Relaxed structures from a DFT study of interstitial H in amorphous In-Ga oxide (In:Ga = 1:5)

They can include metastable forms and reference structures, such as a clean host or a free molecule. Learned potentials proposed many of the starting structures, and made any amorphous part.

A periodic cell (Ga60HIn12O108, charge -1), relaxed in r2SCAN:
181
Lattice="12.9607 0 0 0 12.9607 0 0 0 12.9607" pbc="T T T"
O 4.934 11.805 0.128
Ga 5.389 1.021 0.225
O 3.269 5.001 0.188
O 12.88 2.296 0.265
Ga 11.917 3.884 0.479
O 10.599 9.878 0.524
Ga 4.492 6.305 0.746
Ga 3.107 12.273 0.842
O 5.159 2.934 0.876
O 7.851 10.751 0.912
O 10.78 6.821 1.003
Ga 8.594 12.636 1.008
O 0.495 4.981 1.094
O 7.864 7.328 1.116
O 3.456 7.768 1.123
Ga 11.563 11.817 1.139
Ga 9.319 2.944 1.229
O 7.839 4.03 1.308
O 1.028 7.997 1.419
In 12.075 8.604 1.389
O 5.592 9.37 1.354
O 2.284 2.679 1.591
Ga 6.13 11.209 1.562
O 4.275 0.587 1.672
O 2.629 10.567 1.662
Ga 0.574 1.521 1.83
O 5.811 5.69 1.913
O 1.643 12.93 1.889
O 6.882 12.957 1.857
O 8.955 1.358 1.967
O 10.684 4.062 1.998
O 12.639 10.593 2.021
O 12.014 0.432 2.224
Ga 6.123 3.864 2.223
O 9.945 11.791 2.217
Ga 4.059 9.53 2.318
In 9.302 9.766 2.289
Ga 1.529 4.181 2.361
Ga 3.737 2.125 2.511
Ga 10.302 5.866 2.478
Ga 1.176 11.328 2.713
Ga 2.06 7.351 2.8
Ga 7.262 7.176 2.869
O 2.615 5.552 2.967
O 0.334 2.96 3.131
O 4.967 11.138 3.065
O 10.924 8.517 3.186
Ga 7.529 1.032 3.302
O 4.512 3.583 3.421
O 7.743 9.007 3.369
O 6.886 2.773 3.626
O 8.773 6.136 3.555
O 3.355 8.477 3.615
In 10.775 0.08 3.826
O 11.623 5.777 3.751
O 3.454 1.136 4.114
O 5.994 7.195 4.225
O 0.826 7.402 4.182
Ga 4.594 12.548 4.215
In 11.786 3.683 4.3
Ga 3.711 4.995 4.42
O 8.879 0.622 4.457
Ga 11.837 7.505 4.516
O 0.863 11.405 4.521
O 6.244 0.32 4.728
O 9.851 3.829 5.024
Ga 7.15 9.414 5.076
O 11.407 1.582 5.22
O 10.911 11.398 5.179
Ga 6.053 3.012 5.294
O 2.448 3.89 5.325
Ga 9.461 5.587 5.285
Ga 4.133 8.193 5.289
O 5.469 4.807 5.534
Ga 3.106 2.185 5.613
O 3.495 6.436 5.608
Ga 12.49 10.521 5.553
O 7.95 10.953 5.643
O 3.733 11.79 5.605
O 5.41 9.469 5.707
Ga 6.688 6.542 5.779
Ga 1.366 7.798 5.93
O 12.539 8.711 5.87
In 9.278 1.949 6.003
O 10.681 6.805 5.953
O 7.907 7.996 6.014
O 12.763 3.748 6.215
Ga 7.085 12.505 6.222
In 1.876 12.272 6.316
O 2.739 8.907 6.363
O 4.76 2.276 6.453
O 8.017 5.46 6.476
O 7.415 2.728 6.554
Ga 9.648 11.46 6.596
O 1.952 1.35 6.713
Ga 12.072 2.188 6.875
Ga 1.371 4.563 6.889
O 0.732 6.345 6.902
O 8.669 0.067 7.026
Ga 4.526 5.476 7.116
O 0.346 11.069 7.109
O 5.569 6.997 7.208
In 4.377 10.6 7.243
O 9.843 9.692 7.318
Ga 8.729 8.301 7.597
O 5.899 12.131 7.613
O 10.417 2.465 7.67
Ga 7.514 4.16 7.709
O 3.153 4.545 7.81
In 11.755 6.967 7.75
O 12.866 1.027 8.003
O 10.926 11.779 8.046
O 2.694 11.464 8.171
Ga 4.858 2.621 8.336
O 5.748 4.302 8.302
Ga 1.555 1.808 8.642
O 9.676 7.088 8.616
Ga 1.26 10.389 8.587
O 1.015 3.662 8.653
O 7.432 9.041 8.725
Ga 5.925 7.886 8.837
O 12.163 8.799 8.796
Ga 10.907 10.105 8.794
O 4.701 9.341 8.867
O 8.796 4.266 9.041
O 3.405 1.857 9.11
Ga 12.149 12.701 9.054
O 6.164 1.69 9.35
O 1.786 8.793 9.339
Ga 6.119 12.777 9.331
Ga 9.991 2.789 9.412
O 12.35 6.07 9.543
H 2.062 6.232 9.479
Ga 2.55 4.776 9.656
O 6.969 6.451 9.664
Ga 8.739 6.009 9.766
O 4.495 6.951 9.773
O 0.152 11.284 9.864
Ga 3.471 8.478 9.975
O 7.695 11.97 10.012
O 10.894 0.388 10.214
O 1.339 0.825 10.206
O 11.59 2.97 10.249
Ga 12.737 4.379 10.208
O 8.721 1.796 10.303
Ga 7.799 10.056 10.257
O 9.878 10.427 10.317
O 4.587 12.311 10.3
In 0.209 7.927 10.485
O 4.126 4.288 10.645
Ga 5.549 5.535 10.553
Ga 3.112 0.587 10.662
Ga 9.135 12.934 10.705
Ga 7.06 2.4 10.898
O 1.423 4.208 11.145
O 6.172 9.915 11.226
O 6.706 4.155 11.362
O 8.426 8.728 11.519
Ga 4.61 10.868 11.494
O 9.156 5.834 11.554
O 11.353 7.992 11.572
O 3.495 9.352 11.639
Ga 0.762 11.406 11.664
O 1.63 7.098 11.829
Ga 10.121 9.343 11.8
In 11.548 1.323 11.941
O 3.921 1.636 12.007
O 12.051 5.082 11.986
O 2.476 12.108 12.024
O 0.702 9.612 12.12
O 6.869 1.118 12.181
Ga 10.788 6.363 12.178
O 5.741 6.587 12.279
Ga 3.961 3.446 12.359
Ga 1.468 5.418 12.539
O 12.402 12.355 12.548
O 9.625 12.824 12.482
O 10.34 2.906 12.694
In 6.788 8.659 12.803
In 7.522 5.521 12.893
Ga 2.126 8.607 12.888

A periodic cell (Ga60HIn12O108, charge -1), relaxed in HSE06:
181
Lattice="12.9607 0 0 0 12.9607 0 0 0 12.9607" pbc="T T T"
O 4.927 11.814 0.131
Ga 5.374 1.043 0.211
O 3.252 4.995 0.171
O 12.844 2.277 0.271
Ga 11.9 3.875 0.454
O 10.612 9.865 0.543
Ga 4.473 6.293 0.744
O 5.158 2.939 0.832
Ga 3.101 12.282 0.844
O 10.794 6.844 1.007
O 7.872 10.793 0.956
Ga 8.604 12.647 1.022
O 0.484 4.968 1.06
O 7.833 7.306 1.113
O 3.46 7.775 1.097
Ga 9.308 2.951 1.224
Ga 11.597 11.826 1.176
O 7.818 4.014 1.303
O 5.603 9.394 1.343
O 1.033 8.004 1.42
In 12.087 8.613 1.417
O 2.256 2.672 1.612
Ga 6.138 11.234 1.553
O 4.266 0.603 1.655
O 2.644 10.593 1.692
Ga 0.564 1.53 1.836
O 6.88 0.024 1.853
O 5.776 5.656 1.885
O 1.641 12.941 1.896
O 8.959 1.367 1.968
O 10.67 4.083 1.957
O 12.665 10.595 2.036
Ga 6.088 3.849 2.205
O 9.975 11.805 2.225
O 12.032 0.425 2.266
Ga 1.505 4.19 2.342
Ga 4.074 9.544 2.309
In 9.321 9.798 2.294
Ga 3.699 2.102 2.527
Ga 10.34 5.867 2.472
Ga 1.192 11.343 2.731
Ga 2.058 7.361 2.804
Ga 7.331 7.197 2.885
O 2.582 5.554 2.967
O 0.306 2.985 3.122
O 4.986 11.147 3.061
O 10.935 8.53 3.193
Ga 7.53 1.041 3.3
O 4.476 3.575 3.382
O 7.793 9.015 3.384
O 6.848 2.761 3.618
O 8.821 6.146 3.55
O 3.378 8.467 3.592
In 10.779 0.088 3.848
O 11.645 5.776 3.753
O 3.466 1.116 4.127
O 6.053 7.18 4.205
O 0.824 7.428 4.18
Ga 4.618 12.537 4.228
In 11.806 3.697 4.333
O 8.888 0.647 4.449
Ga 3.699 4.978 4.399
Ga 11.836 7.512 4.519
O 0.879 11.412 4.535
O 6.264 0.303 4.738
O 9.872 3.834 5.026
Ga 7.161 9.405 5.083
O 11.408 1.587 5.233
O 10.924 11.411 5.194
Ga 6.066 3.01 5.3
O 2.455 3.877 5.33
Ga 9.473 5.588 5.281
Ga 4.109 8.195 5.283
O 5.465 4.789 5.508
Ga 3.111 2.175 5.619
O 3.526 6.426 5.577
Ga 12.503 10.538 5.566
O 3.754 11.772 5.608
O 5.412 9.441 5.701
O 7.955 10.942 5.655
Ga 6.692 6.547 5.777
Ga 1.337 7.81 5.932
O 12.534 8.727 5.862
In 9.287 1.954 6
O 10.7 6.792 5.956
O 7.905 7.999 6.041
O 12.777 3.736 6.228
Ga 7.102 12.496 6.228
O 2.724 8.893 6.348
In 1.905 12.253 6.317
O 4.768 2.266 6.442
O 8.016 5.45 6.448
O 7.432 2.732 6.545
Ga 9.661 11.454 6.607
O 1.966 1.322 6.714
Ga 12.067 2.186 6.887
Ga 1.375 4.57 6.893
O 0.716 6.346 6.889
O 8.689 0.063 7.01
Ga 4.532 5.455 7.082
O 0.371 11.073 7.114
O 5.575 6.97 7.209
In 4.407 10.598 7.241
O 9.828 9.696 7.345
Ga 8.719 8.306 7.624
O 5.919 12.119 7.621
O 10.411 2.47 7.667
Ga 7.517 4.167 7.696
O 3.144 4.576 7.797
In 11.743 6.959 7.759
O 12.864 1.034 8.012
O 10.945 11.763 8.055
O 2.72 11.446 8.157
Ga 4.877 2.599 8.322
O 5.748 4.28 8.266
Ga 1.568 1.805 8.632
O 1.032 3.658 8.649
O 9.659 7.069 8.615
Ga 1.275 10.408 8.6
Ga 5.916 7.87 8.832
O 12.144 8.782 8.799
O 7.428 9.022 8.764
O 4.698 9.325 8.841
Ga 10.902 10.098 8.812
O 8.789 4.269 9.033
O 3.418 1.864 9.098
Ga 12.151 12.705 9.061
O 6.17 1.675 9.342
O 1.776 8.804 9.344
Ga 6.12 12.766 9.341
Ga 9.984 2.797 9.406
O 12.361 6.068 9.53
H 2.07 6.24 9.486
Ga 2.544 4.772 9.643
O 6.957 6.434 9.656
Ga 8.724 6 9.778
O 4.498 6.97 9.794
O 0.162 11.294 9.872
Ga 3.466 8.49 9.964
O 7.694 11.963 10.025
O 10.89 0.379 10.224
O 1.363 0.812 10.179
O 11.578 2.977 10.239
Ga 12.723 4.381 10.207
O 8.715 1.802 10.292
Ga 7.793 10.052 10.286
O 9.873 10.405 10.329
O 4.586 12.304 10.304
In 0.196 7.927 10.478
O 4.12 4.302 10.64
Ga 5.54 5.546 10.563
Ga 3.118 0.587 10.655
Ga 9.121 12.948 10.707
Ga 7.055 2.403 10.888
O 1.406 4.217 11.131
O 6.161 9.91 11.243
O 6.703 4.157 11.351
O 11.332 7.988 11.548
Ga 4.608 10.87 11.508
O 9.131 5.854 11.57
O 8.412 8.76 11.57
O 3.482 9.364 11.623
Ga 0.757 11.406 11.676
O 1.599 7.098 11.825
Ga 10.12 9.343 11.821
In 11.508 1.303 11.96
O 3.906 1.643 11.994
O 12.011 5.078 11.974
O 2.464 12.115 12.036
O 0.703 9.613 12.121
O 6.843 1.119 12.155
Ga 10.772 6.375 12.188
Ga 3.964 3.451 12.34
O 5.736 6.583 12.282
Ga 1.465 5.416 12.523
O 9.607 12.85 12.48
O 12.39 12.349 12.563
O 10.322 2.889 12.688
In 6.749 8.619 12.797
In 7.499 5.503 12.906
Ga 2.119 8.595 12.873

A periodic cell (Ga60HIn12O108, charge -1), relaxed in r2SCAN:
181
Lattice="12.9607 0 0 0 12.9607 0 0 0 12.9607" pbc="T T T"
O 4.906 11.773 0.124
O 12.873 2.26 0.22
Ga 5.481 1.019 0.288
O 3.306 4.96 0.256
Ga 11.945 3.883 0.403
O 10.642 9.863 0.518
Ga 4.534 6.311 0.726
O 5.299 2.936 0.813
O 7.881 10.805 0.881
Ga 3.113 12.232 0.897
Ga 8.596 12.669 0.903
O 0.556 4.928 0.974
O 10.841 6.83 0.971
O 7.899 7.264 1.098
O 3.506 7.781 1.119
Ga 11.587 11.796 1.15
Ga 9.331 2.984 1.23
O 7.845 4.058 1.325
O 5.649 9.342 1.327
In 12.109 8.588 1.425
O 1.053 7.914 1.452
Ga 6.149 11.184 1.52
O 2.272 2.629 1.569
O 2.598 10.515 1.635
O 4.264 0.597 1.654
O 6.844 0.029 1.767
Ga 0.577 1.517 1.812
O 8.95 1.362 1.902
O 10.719 4.103 1.964
O 5.793 5.707 1.976
O 12.645 10.572 2.047
O 1.663 12.904 1.972
O 12.028 0.432 2.203
Ga 6.103 3.871 2.244
Ga 4.061 9.471 2.222
O 9.952 11.818 2.166
Ga 1.555 4.182 2.305
In 9.306 9.79 2.255
Ga 10.334 5.92 2.469
Ga 3.645 2.032 2.583
Ga 7.273 7.148 2.847
Ga 1.183 11.28 2.759
Ga 2.008 7.339 2.939
O 4.929 11.121 2.973
O 0.338 2.983 3.096
O 2.51 5.534 3.104
O 10.859 8.489 3.135
Ga 7.508 1.001 3.244
O 4.425 3.539 3.323
O 7.764 8.987 3.324
O 8.783 6.129 3.54
O 6.861 2.718 3.586
O 3.326 8.547 3.617
O 11.733 5.858 3.675
In 10.748 0.137 3.778
O 3.436 1.065 4.177
In 11.779 3.747 4.24
O 6.013 7.271 4.249
Ga 4.574 12.445 4.214
O 0.816 7.743 4.292
O 8.855 0.655 4.41
Ga 3.797 4.893 4.499
Ga 11.775 7.563 4.537
O 0.837 11.303 4.569
O 6.228 0.22 4.665
O 9.827 3.829 4.956
Ga 4.383 8.111 5.06
Ga 7.207 9.348 5.051
O 11.405 1.623 5.193
O 10.823 11.501 5.163
Ga 6.185 3.043 5.292
O 5.645 4.785 5.26
Ga 9.401 5.569 5.282
O 2.567 3.864 5.544
O 3.592 6.429 5.454
O 3.684 11.627 5.55
O 5.459 9.524 5.61
Ga 12.356 10.594 5.608
O 7.949 10.92 5.629
Ga 3.193 2.14 5.681
Ga 6.567 6.377 5.809
O 10.657 6.722 5.934
O 12.14 8.812 5.883
In 9.288 1.935 5.982
O 7.885 7.908 5.991
O 12.768 3.815 6.142
Ga 1.366 8.045 6.055
Ga 7.022 12.448 6.186
In 1.857 12.171 6.304
O 4.896 2.245 6.415
O 8.026 5.468 6.533
O 7.465 2.749 6.615
Ga 9.574 11.478 6.578
O 3.22 8.404 6.696
O 2.106 1.206 6.763
Ga 12.07 2.271 6.84
O 0.666 6.475 6.779
Ga 1.318 4.69 6.883
H 1.157 9.363 6.91
O 8.576 0.088 6.98
O 5.606 7.035 7.242
In 4.369 10.451 7.221
O 0.09 11.374 7.172
O 9.811 9.699 7.31
Ga 3.788 6.695 7.397
Ga 8.725 8.277 7.537
O 10.416 2.509 7.634
O 5.833 12.065 7.579
In 11.758 7.111 7.681
Ga 7.615 4.178 7.767
O 12.859 1.114 7.983
O 2.824 5.301 8.007
O 2.601 11.206 8.052
O 10.696 11.839 8.125
Ga 5.072 2.622 8.243
Ga 1.608 1.793 8.508
O 0.988 3.641 8.534
O 5.924 4.252 8.525
Ga 1.073 10.21 8.467
O 9.729 7.167 8.632
O 7.484 9.052 8.719
O 12.223 8.951 8.791
Ga 10.825 10.13 8.797
O 3.366 2.579 8.86
Ga 5.994 7.921 8.867
Ga 12.175 12.643 8.868
O 4.785 9.388 8.99
O 8.911 4.328 9.067
Ga 6.116 12.667 9.299
O 6.108 1.565 9.369
Ga 10.044 2.801 9.399
O 12.48 6.148 9.43
O 1.807 8.705 9.374
Ga 2.717 4.23 9.534
O 4.411 6.91 9.552
O 7.012 6.507 9.709
Ga 8.806 6.07 9.775
O 0.192 11.309 9.833
O 1.626 0.84 10.044
Ga 3.493 8.491 10.015
O 7.716 11.929 9.961
Ga 12.747 4.443 10.11
O 11.007 0.389 10.157
O 8.754 1.738 10.188
O 11.634 3.011 10.221
Ga 5.665 5.298 10.223
Ga 7.84 10.035 10.271
O 4.571 12.239 10.299
O 9.879 10.461 10.367
In 0.226 7.927 10.507
Ga 9.243 12.858 10.554
O 4.169 4.351 10.75
Ga 3.143 0.434 10.877
Ga 7.114 2.296 10.87
O 1.483 4.345 10.952
O 6.781 4.073 11.291
O 6.237 9.889 11.258
O 11.333 7.972 11.48
O 8.459 8.687 11.512
Ga 4.678 10.804 11.505
O 9.177 5.832 11.556
Ga 0.716 11.345 11.641
O 3.521 9.34 11.674
O 1.731 7.087 11.782
Ga 10.137 9.326 11.816
O 12.082 5.098 11.904
In 11.487 1.28 11.953
O 4.016 1.635 11.983
O 0.701 9.56 12.143
O 2.4 12.115 12.097
O 6.918 1.038 12.164
Ga 10.81 6.358 12.167
O 5.762 6.589 12.27
Ga 4.104 3.449 12.402
O 9.646 12.851 12.381
Ga 1.583 5.401 12.47
O 12.402 12.319 12.55
O 10.337 2.93 12.672
In 7.51 5.465 12.829
In 6.79 8.534 12.769
Ga 2.14 8.569 12.922

A periodic cell (Ga60HIn12O108, charge -1), relaxed in HSE06:
181
Lattice="12.9607 0 0 0 12.9607 0 0 0 12.9607" pbc="T T T"
O 4.893 11.77 0.13
O 12.843 2.24 0.233
O 3.31 4.962 0.229
Ga 5.476 1.041 0.282
Ga 11.931 3.872 0.385
O 10.649 9.851 0.54
Ga 4.53 6.31 0.727
O 5.299 2.949 0.789
O 0.555 4.91 0.944
O 7.889 10.835 0.932
Ga 3.107 12.24 0.903
Ga 8.602 12.671 0.925
O 10.846 6.846 0.976
O 7.875 7.248 1.101
O 3.513 7.795 1.087
Ga 9.317 2.989 1.212
Ga 11.607 11.792 1.183
O 7.83 4.057 1.302
O 5.656 9.361 1.329
In 12.115 8.588 1.449
O 1.057 7.921 1.458
Ga 6.144 11.206 1.522
O 4.251 0.616 1.632
O 2.244 2.627 1.605
O 2.606 10.537 1.66
O 6.833 0.055 1.762
Ga 0.564 1.52 1.827
O 8.943 1.37 1.892
O 10.7 4.119 1.92
O 5.767 5.697 1.98
O 1.66 12.912 1.984
O 12.667 10.568 2.057
O 12.039 0.417 2.241
Ga 6.087 3.872 2.231
Ga 4.063 9.478 2.209
O 9.972 11.82 2.182
Ga 1.526 4.189 2.302
In 9.319 9.805 2.268
Ga 10.348 5.912 2.461
Ga 3.629 2.024 2.59
Ga 1.193 11.29 2.773
Ga 7.304 7.156 2.858
Ga 2.001 7.34 2.946
O 4.931 11.134 2.972
O 0.299 3.004 3.089
O 2.489 5.533 3.099
O 10.874 8.501 3.146
Ga 7.51 1.012 3.24
O 4.411 3.534 3.308
O 7.801 8.982 3.339
O 8.805 6.131 3.537
O 6.842 2.717 3.575
O 3.345 8.528 3.594
O 11.73 5.851 3.678
In 10.757 0.132 3.804
O 3.456 1.06 4.183
O 6.041 7.274 4.249
Ga 4.592 12.442 4.228
In 11.787 3.757 4.272
O 0.816 7.74 4.298
O 8.868 0.678 4.395
Ga 3.791 4.882 4.486
Ga 11.775 7.561 4.543
O 0.852 11.302 4.58
O 6.247 0.205 4.672
O 9.843 3.834 4.961
Ga 4.388 8.107 5.046
Ga 7.217 9.336 5.06
O 11.403 1.621 5.207
O 5.642 4.78 5.247
O 10.844 11.501 5.179
Ga 6.19 3.047 5.284
Ga 9.412 5.574 5.277
O 3.615 6.422 5.434
O 2.57 3.856 5.543
O 5.463 9.511 5.606
Ga 12.376 10.589 5.621
O 7.959 10.907 5.638
O 3.697 11.629 5.56
Ga 3.198 2.134 5.685
Ga 6.562 6.369 5.806
O 10.674 6.712 5.937
O 12.14 8.811 5.884
In 9.294 1.935 5.978
O 7.884 7.908 6.017
Ga 1.36 8.041 6.059
O 12.774 3.799 6.151
Ga 7.038 12.434 6.19
In 1.872 12.158 6.312
O 4.903 2.246 6.404
O 8.024 5.457 6.506
O 7.476 2.751 6.596
Ga 9.589 11.47 6.585
O 3.22 8.385 6.68
O 2.108 1.191 6.755
O 0.659 6.471 6.775
Ga 12.065 2.263 6.853
Ga 1.317 4.688 6.883
H 1.174 9.376 6.887
O 8.595 0.08 6.96
O 5.607 7.019 7.242
In 4.382 10.446 7.212
O 0.115 11.363 7.176
O 9.804 9.705 7.333
Ga 3.791 6.69 7.376
O 10.408 2.502 7.633
Ga 8.72 8.285 7.558
O 5.85 12.051 7.583
Ga 7.625 4.176 7.748
In 11.759 7.116 7.684
O 12.862 1.11 7.99
O 2.818 5.313 7.997
O 2.616 11.188 8.041
O 10.723 11.83 8.128
Ga 5.076 2.615 8.229
Ga 1.617 1.793 8.496
O 0.998 3.638 8.524
O 5.938 4.236 8.509
Ga 1.079 10.226 8.48
O 9.724 7.154 8.625
O 3.37 2.597 8.827
O 12.22 8.95 8.793
O 7.488 9.034 8.754
Ga 10.828 10.13 8.811
Ga 5.989 7.912 8.864
Ga 12.168 12.657 8.894
O 4.789 9.382 8.969
O 8.909 4.331 9.056
Ga 6.11 12.655 9.304
O 6.099 1.554 9.357
Ga 10.039 2.807 9.395
O 12.481 6.157 9.425
O 1.798 8.715 9.377
Ga 2.708 4.232 9.514
O 4.411 6.919 9.547
O 7.008 6.495 9.701
Ga 8.802 6.064 9.773
O 0.197 11.325 9.843
O 1.658 0.839 10.024
Ga 3.492 8.503 9.994
O 7.713 11.927 9.973
Ga 12.733 4.455 10.112
O 10.989 0.393 10.174
O 8.741 1.752 10.179
O 11.628 3.026 10.201
Ga 5.667 5.281 10.189
Ga 7.842 10.032 10.295
O 4.572 12.231 10.31
O 9.877 10.438 10.373
In 0.219 7.929 10.501
Ga 9.214 12.885 10.569
O 4.164 4.356 10.724
Ga 3.148 0.428 10.887
Ga 7.097 2.299 10.854
O 1.474 4.361 10.932
O 6.767 4.073 11.278
O 6.233 9.883 11.273
O 11.329 7.973 11.476
Ga 4.681 10.799 11.518
O 9.164 5.851 11.558
O 8.453 8.718 11.564
O 3.511 9.348 11.651
Ga 0.711 11.345 11.655
O 1.7 7.083 11.782
Ga 10.142 9.328 11.836
O 12.047 5.091 11.899
In 11.46 1.254 11.979
O 4.012 1.649 11.972
O 6.893 1.044 12.14
O 0.709 9.562 12.139
O 2.383 12.132 12.111
Ga 10.801 6.37 12.176
O 5.767 6.595 12.285
Ga 4.12 3.462 12.373
O 9.622 12.861 12.385
Ga 1.591 5.394 12.457
O 12.384 12.305 12.565
O 10.328 2.906 12.662
In 7.499 5.466 12.82
In 6.77 8.519 12.778
Ga 2.135 8.555 12.906

A periodic cell (Ga60HIn12O108, charge -1), relaxed in r2SCAN:
181
Lattice="12.9607 0 0 0 12.9607 0 0 0 12.9607" pbc="T T T"
O 3.773 0.926 0.107
O 0.307 2.396 0.135
Ga 3.759 2.947 0.23
O 3.317 4.846 0.151
Ga 12.081 3.873 0.349
O 10.576 9.9 0.411
O 5 11.727 0.359
Ga 5.661 0.767 0.495
Ga 4.507 6.143 0.761
O 10.836 6.817 0.866
O 7.931 10.73 0.918
Ga 11.424 11.957 0.876
Ga 9.531 2.838 1.04
O 0.635 5.014 0.977
O 7.797 7.257 0.992
Ga 3.168 12.338 0.989
Ga 8.59 12.58 1.004
O 5.41 2.605 1.07
O 8.086 4.013 1.11
O 3.433 7.601 1.138
In 12.12 8.695 1.207
O 5.573 9.189 1.233
O 1.064 8.069 1.393
Ga 6.256 10.938 1.592
Ga 0.454 1.487 1.746
O 2.606 2.712 1.717
O 8.79 1.38 1.769
O 10.815 4.027 1.846
O 2.726 10.635 1.802
O 12.605 10.744 1.768
O 1.605 0.042 1.888
O 5.779 5.422 1.881
O 6.808 12.899 1.858
O 11.845 0.575 2.038
Ga 6.469 3.741 2.038
O 9.959 11.828 2.211
Ga 1.604 4.177 2.255
Ga 10.384 5.824 2.324
Ga 4.107 9.415 2.292
In 9.425 9.8 2.279
O 4.226 0.239 2.588
Ga 1.12 11.336 2.62
Ga 7.391 7.227 2.793
Ga 2.071 7.307 2.766
O 0.381 2.969 2.965
O 11.018 8.556 3.048
Ga 3.352 1.75 3.113
O 2.634 5.475 3.052
O 5.358 10.692 3.211
Ga 7.529 1.064 3.265
O 7.837 9.037 3.302
O 8.863 6.14 3.402
O 6.908 2.815 3.575
O 11.672 5.771 3.627
O 3.324 8.452 3.598
In 10.851 0.102 3.795
O 4.247 3.165 3.977
O 6.072 7.219 4.069
O 0.812 7.41 4.127
Ga 4.841 12.25 4.052
In 11.822 3.674 4.197
O 8.959 0.733 4.324
Ga 11.831 7.511 4.402
O 0.786 11.432 4.41
O 2.354 1.216 4.539
Ga 3.689 4.957 4.523
O 6.283 0.324 4.678
O 9.872 3.844 4.902
Ga 7.055 9.443 4.952
O 10.855 11.401 5.101
O 11.468 1.61 5.218
Ga 5.891 3.002 5.169
Ga 9.456 5.598 5.156
Ga 3.999 8.285 5.321
O 5.422 4.859 5.476
Ga 12.467 10.601 5.521
O 3.817 11.81 5.451
O 3.499 6.516 5.593
O 7.829 10.986 5.62
Ga 6.62 6.58 5.688
O 5.363 9.436 5.74
O 10.663 6.828 5.822
O 12.468 8.79 5.767
In 9.296 2.008 5.931
Ga 2.979 2.301 5.879
O 2.632 4.112 5.921
Ga 1.249 7.908 5.873
O 7.834 8.046 5.928
O 12.807 3.814 6.045
In 1.934 12.434 6.058
Ga 7.047 12.585 6.25
O 7.993 5.487 6.319
O 2.604 9.005 6.339
O 4.768 2.121 6.419
O 7.361 2.734 6.411
Ga 9.569 11.455 6.487
O 8.685 0.115 6.919
Ga 12.113 2.341 6.91
O 0.574 6.501 6.862
Ga 1.224 4.773 7.011
O 0.357 11.266 7.005
O 2.144 1.269 7.107
Ga 4.437 5.541 7.105
O 5.585 7.002 7.202
O 9.761 9.691 7.232
In 4.422 10.73 7.192
Ga 7.475 4.186 7.535
Ga 8.594 8.346 7.532
O 10.402 2.566 7.624
In 11.619 7.082 7.682
O 5.903 12.239 7.684
O 2.735 11.579 8.004
O 10.849 11.759 7.951
O 12.826 1.143 8.09
O 5.679 4.318 8.098
Ga 4.988 2.567 8.195
O 2.897 5.461 8.161
O 0.728 3.663 8.439
Ga 1.311 10.546 8.446
O 9.551 7.103 8.525
Ga 1.556 1.939 8.731
H 2.885 6.286 8.672
O 12.109 8.878 8.718
O 7.365 9.092 8.716
Ga 10.786 10.103 8.727
Ga 5.846 7.943 8.814
O 4.703 9.494 8.831
O 3.314 2.797 8.869
O 8.696 4.278 8.936
Ga 12.076 12.68 8.888
O 1.772 8.958 9.301
O 6.139 1.716 9.36
Ga 9.972 2.847 9.387
O 12.42 6.205 9.435
Ga 6.115 12.807 9.456
Ga 8.601 6.011 9.68
O 6.829 6.492 9.729
O 4.366 7.152 9.771
O 0.244 11.422 9.775
Ga 12.872 4.499 9.985
Ga 3.459 8.725 9.97
O 7.744 12.05 10.043
O 11.634 3.114 10.132
O 10.944 0.435 10.168
Ga 7.744 10.136 10.24
Ga 3.392 4.065 10.266
O 9.828 10.413 10.27
O 1.445 1.15 10.418
O 8.742 1.867 10.375
In 0.193 8.04 10.405
Ga 5.311 5.556 10.542
O 4.564 12.514 10.488
Ga 9.22 0.064 10.801
Ga 7.016 2.403 10.946
O 1.601 4.402 10.86
Ga 3.116 0.75 11.218
O 6.108 10.043 11.229
O 6.679 4.153 11.326
O 3.748 2.592 11.392
O 9.213 5.792 11.418
O 8.333 8.726 11.437
In 12.179 1.469 11.527
O 11.313 7.998 11.457
Ga 4.541 10.997 11.624
Ga 0.785 11.354 11.604
O 1.683 7.114 11.695
Ga 10.037 9.3 11.735
O 3.499 9.4 11.716
O 12.192 5.097 11.867
Ga 10.856 6.326 12.042
O 2.497 11.974 12.047
O 6.844 0.992 12.098
O 0.659 9.564 12.075
O 5.669 6.549 12.264
Ga 1.589 5.417 12.388
O 12.532 12.475 12.425
O 9.713 12.61 12.534
O 10.684 2.693 12.619
In 6.636 8.5 12.6
In 7.556 5.496 12.734
Ga 2.146 8.54 12.837
